Relaxed structures from a DFT study of these cases:
- Ta (Im-3m)
- pseudomorphic Ta on Au(110)

They can include metastable forms and reference structures, such as a clean host or a free molecule. Learned potentials proposed many of the starting structures, and made any amorphous part.

Whole layers (Au11Ta), relaxed in r2SCAN+rVV10 with the first 3 atoms held:
12
Lattice="2.8996 0 0 0 4.1007 0 0 0 36.5" pbc="T T F"
Au 0 0 2
Au 1.45 2.05 3.45
Au 0 0 4.9
Au 1.45 2.05 6.35
Au 0 0 7.809
Au 1.45 2.05 9.254
Au 0 0 10.713
Au 1.45 2.05 12.165
Au 0 0 13.625
Au 1.45 2.05 15.096
Au 0 0 16.683
Ta 1.45 2.05 17.822

Whole layers (Au11Ta), relaxed in PBEsol with the first 3 atoms held:
12
Lattice="2.8872 0 0 0 4.0832 0 0 0 36.3441" pbc="T T F"
Au 0 0 1.992
Au 1.444 2.042 3.435
Au 0 0 4.879
Au 1.444 2.042 6.319
Au 0 0 7.772
Au 1.444 2.042 9.208
Au 0 0 10.663
Au 1.444 2.042 12.103
Au 0 0 13.562
Au 1.444 2.042 15.018
Au 0 0 16.598
Ta 1.444 2.042 17.735

Whole layers (Au11Ta), relaxed in rev-vdW-DF2 with the first 3 atoms held:
12
Lattice="2.9225 0 0 0 4.133 0 0 0 36.7876" pbc="T T F"
Au 0 0 2.016
Au 1.461 2.067 3.477
Au 0 0 4.938
Au 1.461 2.067 6.399
Au 0 0 7.869
Au 1.461 2.067 9.325
Au 0 0 10.797
Au 1.461 2.067 12.257
Au 0 0 13.732
Au 1.461 2.067 15.209
Au 0 0 16.822
Ta 1.461 2.067 17.943

Whole layers (Au11Ta), relaxed in RPBE with the first 3 atoms held:
12
Lattice="2.9686 0 0 0 4.1982 0 0 0 37.368" pbc="T T F"
Au 0 0 2.048
Au 1.484 2.099 3.532
Au 0 0 5.016
Au 1.484 2.099 6.503
Au 0 0 7.992
Au 1.484 2.099 9.474
Au 0 0 10.966
Au 1.484 2.099 12.457
Au 0 0 13.945
Au 1.484 2.099 15.461
Au 0 0 17.111
Ta 1.484 2.099 18.205

Whole layers (Au11Ta2), relaxed in PBEsol with the first 3 atoms held:
13
Lattice="2.8872 0 0 0 4.0832 0 0 0 36.3441" pbc="T T F"
Au 0 0 1.992
Au 1.444 2.042 3.435
Au 0 0 4.879
Au 1.444 2.042 6.319
Au 0 0 7.773
Au 1.444 2.042 9.207
Au 0 0 10.665
Au 1.444 2.042 12.1
Au 0 0 13.558
Au 1.444 2.042 15.015
Au 0 0 16.473
Ta 1.444 2.042 17.911
Ta 0 0 19.312

Whole layers (Au11Ta2), relaxed in rev-vdW-DF2 with the first 3 atoms held:
13
Lattice="2.9225 0 0 0 4.133 0 0 0 36.7876" pbc="T T F"
Au 0 0 2.016
Au 1.461 2.067 3.477
Au 0 0 4.938
Au 1.461 2.067 6.399
Au 0 0 7.87
Au 1.461 2.067 9.322
Au 0 0 10.798
Au 1.461 2.067 12.252
Au 0 0 13.725
Au 1.461 2.067 15.204
Au 0 0 16.674
Ta 1.461 2.067 18.126
Ta 0 0 19.519

Whole layers (Au11Ta2), relaxed in RPBE with the first 3 atoms held:
13
Lattice="2.9686 0 0 0 4.1982 0 0 0 37.368" pbc="T T F"
Au 0 0 2.048
Au 1.484 2.099 3.532
Au 0 0 5.016
Au 1.484 2.099 6.502
Au 0 0 7.996
Au 1.484 2.099 9.472
Au 0 0 10.971
Au 1.484 2.099 12.451
Au 0 0 13.945
Au 1.484 2.099 15.457
Au 0 0 16.942
Ta 1.484 2.099 18.416
Ta 0 0 19.792

Whole layers (Au11Ta2, net moment 0.3 μB), relaxed in r2SCAN+rVV10 with the first 3 atoms held:
13
Lattice="2.8996 0 0 0 4.1007 0 0 0 36.5" pbc="T T F"
Au 0 0 2
Au 1.45 2.05 3.45
Au 0 0 4.9
Au 1.45 2.05 6.35
Au 0 0 7.811
Au 1.45 2.05 9.252
Au 0 0 10.717
Au 1.45 2.05 12.16
Au 0 0 13.623
Au 1.45 2.05 15.091
Au 0 0 16.55
Ta 1.45 2.05 17.993
Ta 0 0 19.41

Whole layers (Au11Ta2, net moment 0.5 μB), relaxed in r2SCAN+rVV10 with the first 3 atoms held:
13
Lattice="2.8996 0 0 0 4.1007 0 0 0 36.5" pbc="T T F"
Au 0 0 2
Au 1.45 2.05 3.45
Au 0 0 4.9
Au 1.45 2.05 6.351
Au 0 0 7.812
Au 1.45 2.05 9.254
Au 0 0 10.72
Au 1.45 2.05 12.163
Au 0 0 13.634
Au 1.45 2.05 15.091
Au 0 0 16.639
Ta 1.45 2.05 17.896
Ta 1.45 0 19.621

Whole layers (Au11Ta2, net moment 0.5 μB), relaxed in r2SCAN+rVV10 with the first 3 atoms held:
13
Lattice="2.8996 0 0 0 4.1007 0 0 0 36.5" pbc="T T F"
Au 0 0 2
Au 1.45 2.05 3.45
Au 0 0 4.9
Au 1.45 2.05 6.349
Au 0 0 7.81
Au 1.45 2.05 9.253
Au 0 0 10.71
Au 1.45 2.05 12.171
Au 0 0 13.59
Au 1.45 2.05 15.14
Au 0 0 16.455
Ta 0 2.05 18.119
Ta 1.45 0 19.454

Whole layers (Au11Ta2, net moment 1 μB), relaxed in r2SCAN+rVV10 with the first 3 atoms held:
13
Lattice="2.8996 0 0 0 4.1007 0 0 0 36.5" pbc="T T F"
Au 0 0 2
Au 1.45 2.05 3.45
Au 0 0 4.9
Au 1.45 2.05 6.351
Au 0 0 7.812
Au 1.45 2.05 9.258
Au 0 0 10.715
Au 1.45 2.05 12.177
Au 0 0 13.603
Au 1.45 2.05 15.142
Au 0 0 16.471
Ta 0 2.05 18.125
Ta 0 0 19.849

Whole layers (Au11Ta3, net moment 0.6 μB), relaxed in r2SCAN+rVV10 with the first 3 atoms held:
14
Lattice="2.8996 0 0 0 4.1007 0 0 0 36.5" pbc="T T F"
Au 0 0 2
Au 1.45 2.05 3.45
Au 0 0 4.9
Au 1.449 2.05 6.351
Au 2.898 0 7.811
Au 1.448 2.05 9.255
Au 2.897 0 10.716
Au 1.445 2.05 12.162
Au 2.892 4.1 13.628
Au 1.45 2.05 15.093
Au 0.031 4.1 16.584
Ta 1.51 2.05 17.955
Ta 0.382 4.1 19.496
Ta 2.027 2.05 20.813

Whole layers (Au11Ta3), relaxed in PBEsol with the first 3 atoms held:
14
Lattice="2.8872 0 0 0 4.0832 0 0 0 36.3441" pbc="T T F"
Au 0 0 1.991
Au 1.444 2.042 3.435
Au 0 0 4.879
Au 1.443 2.042 6.32
Au 2.886 0 7.773
Au 1.442 2.042 9.21
Au 2.886 0 10.666
Au 1.442 2.042 12.103
Au 2.886 0 13.563
Au 1.454 2.042 15.02
Au 0.034 0 16.507
Ta 1.501 2.042 17.877
Ta 0.388 0 19.412
Ta 2.033 2.041 20.701

Whole layers (Au11Ta3), relaxed in rev-vdW-DF2 with the first 3 atoms held:
14
Lattice="2.9225 0 0 0 4.133 0 0 0 36.7876" pbc="T T F"
Au 0 0 2.016
Au 1.461 2.067 3.477
Au 0 0 4.938
Au 1.459 2.067 6.399
Au 2.918 0 7.869
Au 1.454 2.067 9.325
Au 2.914 0 10.797
Au 1.45 2.067 12.254
Au 2.908 0 13.731
Au 1.459 2.067 15.208
Au 0.036 0 16.711
Ta 1.533 2.067 18.09
Ta 0.444 0 19.612
Ta 2.122 2.066 20.874

Whole layers (Au11Ta3), relaxed in RPBE with the first 3 atoms held:
14
Lattice="2.9686 0 0 0 4.1982 0 0 0 37.368" pbc="T T F"
Au 0 0 2.048
Au 1.484 2.099 3.532
Au 0 0 5.016
Au 1.482 2.099 6.502
Au 2.962 0 7.994
Au 1.475 2.099 9.474
Au 2.958 0 10.969
Au 1.471 2.099 12.451
Au 2.952 4.198 13.95
Au 1.481 2.099 15.455
Au 0.062 4.198 16.983
Ta 1.593 2.099 18.37
Ta 0.493 4.198 19.901
Ta 2.174 2.098 21.141

Whole layers (Au11Ta3, net moment 0.7 μB), relaxed in r2SCAN+rVV10 with the first 3 atoms held:
14
Lattice="2.8996 0 0 0 4.1007 0 0 0 36.5" pbc="T T F"
Au 0 0 2
Au 1.45 2.05 3.45
Au 0 0 4.9
Au 1.449 2.05 6.35
Au 2.898 0 7.811
Au 1.448 2.05 9.254
Au 2.897 4.1 10.717
Au 1.446 2.05 12.161
Au 2.896 4.1 13.63
Au 1.446 2.05 15.093
Au 2.895 4.1 16.587
Ta 1.446 2.05 17.936
Ta 2.893 4.1 19.543
Ta 1.442 2.049 20.931

Whole layers (Au11Ta3, net moment 0.7 μB), relaxed in r2SCAN+rVV10 with the first 3 atoms held:
14
Lattice="2.8996 0 0 0 4.1007 0 0 0 36.5" pbc="T T F"
Au 0 0 2
Au 1.45 2.05 3.45
Au 0 0 4.9
Au 1.45 2.05 6.349
Au 0 0 7.809
Au 1.45 2.05 9.25
Au 0 0 10.711
Au 1.45 2.05 12.159
Au 0 0 13.612
Au 1.45 2.05 15.092
Au 0 0 16.531
Ta 1.45 2.05 18.026
Ta 0 0 19.4
Ta 0 2.05 21.013

Whole layers (Au11Ta3, net moment 0.2 μB), relaxed in r2SCAN+rVV10 with the first 3 atoms held:
14
Lattice="2.8996 0 0 0 4.1007 0 0 0 36.5" pbc="T T F"
Au 0 0 2
Au 1.45 2.05 3.45
Au 0 0 4.9
Au 1.45 2.05 6.351
Au 0 0 7.809
Au 1.45 2.051 9.252
Au 0 0 10.718
Au 1.45 2.051 12.157
Au 0 0 13.638
Au 1.45 2.051 15.075
Au 0 0 16.679
Ta 1.45 2.051 17.898
Ta 1.45 0 19.59
Ta 0 2.051 20.707

Whole layers (Au11Ta3, net moment 0.6 μB), relaxed in r2SCAN+rVV10 with the first 3 atoms held:
14
Lattice="2.8996 0 0 0 4.1007 0 0 0 36.5" pbc="T T F"
Au 0 0 2
Au 1.45 2.05 3.45
Au 0 0 4.9
Au 1.45 2.05 6.351
Au 0 0 7.812
Au 1.45 2.05 9.256
Au 0 0 10.719
Au 1.45 2.05 12.166
Au 0 0 13.634
Au 1.45 2.05 15.087
Au 0 0 16.631
Ta 1.45 2.05 17.91
Ta 1.45 0 19.49
Ta 1.45 2.05 21.052

Whole layers (Au11Ta3, net moment 0.6 μB), relaxed in r2SCAN+rVV10 with the first 3 atoms held:
14
Lattice="2.8996 0 0 0 4.1007 0 0 0 36.5" pbc="T T F"
Au 0 0 2
Au 1.45 2.05 3.45
Au 0 0 4.9
Au 1.45 2.05 6.349
Au 0 0 7.809
Au 1.45 2.05 9.254
Au 0 0 10.711
Au 1.45 2.05 12.173
Au 0 0 13.596
Au 1.45 2.05 15.141
Au 0 0 16.465
Ta 0 2.05 18.085
Ta 1.45 0 19.547
Ta 0 2.05 20.926

Whole layers (Au11Ta3, net moment 0.7 μB), relaxed in r2SCAN+rVV10 with the first 3 atoms held:
14
Lattice="2.8996 0 0 0 4.1007 0 0 0 36.5" pbc="T T F"
Au 0 0 2
Au 1.45 2.05 3.45
Au 0 0 4.9
Au 1.45 2.05 6.349
Au 0 0 7.809
Au 1.45 2.05 9.252
Au 0 0 10.709
Au 1.45 2.05 12.171
Au 0 0 13.591
Au 1.45 2.05 15.137
Au 0 0 16.45
Ta 0 2.05 18.13
Ta 1.45 0 19.323
Ta 1.45 2.05 20.966

Whole layers (Au11Ta3, net moment 0.4 μB), relaxed in r2SCAN+rVV10 with the first 3 atoms held:
14
Lattice="2.8996 0 0 0 4.1007 0 0 0 36.5" pbc="T T F"
Au 0 0 2
Au 1.45 2.05 3.45
Au 0 0 4.9
Au 1.45 2.05 6.35
Au 0 0 7.808
Au 1.45 2.05 9.254
Au 0 0 10.711
Au 1.45 2.05 12.168
Au 0 0 13.596
Au 1.45 2.05 15.131
Au 0 0 16.463
Ta 0 2.05 18.068
Ta 0 0 19.783
Ta 1.45 2.05 20.938

Whole layers (Au11Ta3, net moment 0.7 μB), relaxed in r2SCAN+rVV10 with the first 3 atoms held:
14
Lattice="2.8996 0 0 0 4.1007 0 0 0 36.5" pbc="T T F"
Au 0 0 2
Au 1.45 2.05 3.45
Au 0 0 4.9
Au 1.45 2.05 6.351
Au 0 0 7.813
Au 1.45 2.05 9.258
Au 0 0 10.715
Au 1.45 2.05 12.179
Au 0 0 13.604
Au 1.45 2.05 15.139
Au 0 0 16.474
Ta 0 2.05 18.135
Ta 0 0 19.729
Ta 0 2.05 21.308

Whole layers (Au11Ta), relaxed in r2SCAN+rVV10 with the first 3 atoms held:
12
Lattice="2.8996 0 0 0 4.1007 0 0 0 36.5" pbc="T T F"
Au 0 0 2
Au 1.45 2.05 3.45
Au 0 0 4.9
Au 1.45 2.05 6.345
Au 0 0 7.801
Au 1.45 2.05 9.238
Au 0 0 10.707
Au 1.45 2.05 12.129
Au 0 0 13.647
Au 1.45 2.05 15.07
Ta 0 0 16.53
Au 1.45 2.05 17.93

Whole layers (Au11Ta), relaxed in PBEsol with the first 3 atoms held:
12
Lattice="2.8872 0 0 0 4.0832 0 0 0 36.3441" pbc="T T F"
Au 0 0 1.992
Au 1.444 2.042 3.435
Au 0 0 4.879
Au 1.444 2.042 6.316
Au 0 0 7.763
Au 1.444 2.042 9.195
Au 0 0 10.654
Au 1.444 2.042 12.073
Au 0 0 13.578
Au 1.444 2.042 14.992
Ta 0 0 16.449
Au 1.444 2.042 17.839

Whole layers (Au11Ta), relaxed in rev-vdW-DF2 with the first 3 atoms held:
12
Lattice="2.9225 0 0 0 4.133 0 0 0 36.7876" pbc="T T F"
Au 0 0 2.016
Au 1.461 2.067 3.477
Au 0 0 4.938
Au 1.461 2.067 6.394
Au 0 0 7.861
Au 1.461 2.067 9.309
Au 0 0 10.79
Au 1.461 2.067 12.225
Au 0 0 13.756
Au 1.461 2.067 15.188
Ta 0 0 16.641
Au 1.461 2.067 18.057

Whole layers (Au11Ta), relaxed in RPBE with the first 3 atoms held:
12
Lattice="2.9686 0 0 0 4.1982 0 0 0 37.368" pbc="T T F"
Au 0 0 2.048
Au 1.484 2.099 3.532
Au 0 0 5.016
Au 1.484 2.099 6.494
Au 0 0 7.988
Au 1.484 2.099 9.454
Au 0 0 10.968
Au 1.484 2.099 12.415
Au 0 0 13.99
Au 1.484 2.099 15.435
Ta 0 0 16.893
Au 1.484 2.099 18.332
